Relaxed surfaces of FeKMn2O6 (P-31m)

Miller indices refer to the conventional cell with roughly a = 5.0 Å, c = 6.2 Å. A slab's termination, or an adsorbate's site, needn't be the most stable one. Unless it was free, the lattice is the bulk crystal's, which may come from another functional.

A (0001) slab (4 Fe, 4 K, 8 Mn and 24 O atoms, net moment 4 μB), relaxed in r2SCAN+U:
40
Lattice="5.009 0 0 0 8.6758 0 0 0 28.5233" pbc="T T F"
K 0.811 0 8.178
O 4.248 2.761 10.012
O 1.566 4.338 10.003
O 4.248 5.915 10.012
O 4.157 0 10.113
O 1.722 1.457 10.101
O 1.722 7.219 10.101
Fe 3.362 4.338 10.819
Mn 0.856 2.897 11.033
Mn 0.856 5.779 11.033
Mn 3.367 1.454 11.063
Mn 3.367 7.222 11.063
Fe 0.874 0 11.285
O 2.502 2.873 11.984
O 0.062 4.338 11.972
O 2.502 5.802 11.984
O 2.651 0 12.115
O 4.976 1.553 12.097
O 4.976 7.123 12.097
K 3.353 4.338 14.153
K 4.16 0 14.371
O 2.538 2.785 16.426
O 4.863 4.338 16.409
O 2.538 5.891 16.426
O 0.002 1.464 16.539
O 0.002 7.211 16.539
O 2.443 0 16.551
Fe 1.631 4.338 17.239
Mn 1.649 1.441 17.49
Mn 4.146 2.884 17.46
Mn 4.146 5.792 17.46
Mn 1.649 7.235 17.49
Fe 4.151 0 17.705
O 0.782 2.881 18.422
O 3.357 4.338 18.41
O 0.782 5.795 18.422
O 0.938 0 18.521
O 3.265 1.577 18.511
O 3.265 7.099 18.511
K 1.693 4.338 20.346

A (0001) slab (2 Fe, 2 K, 4 Mn and 12 O atoms, net moment 2.3 μB), relaxed in r2SCAN+U with the first 7 atoms held:
20
Lattice="5.009 0 0 -2.5045 4.3379 0 0 0 26.2791" pbc="T T F"
K 0 0 12.017
O 3.262 0 14.262
O 0.873 1.513 14.262
O -1.631 2.825 14.262
Fe 0 0 15.258
Mn 2.504 1.446 15.258
Mn 0 2.892 15.258
O 3.241 0 7.973
O 0.884 1.531 7.973
O -1.621 2.807 7.973
Fe 0 0 8.763
Mn 2.504 1.446 8.954
Mn 0 2.892 8.954
O 1.696 0 9.926
O -0.848 1.469 9.926
O 1.657 2.869 9.926
O 1.743 0 16.29
O -0.871 1.509 16.29
O 1.633 2.829 16.29
K 0 0 18.264
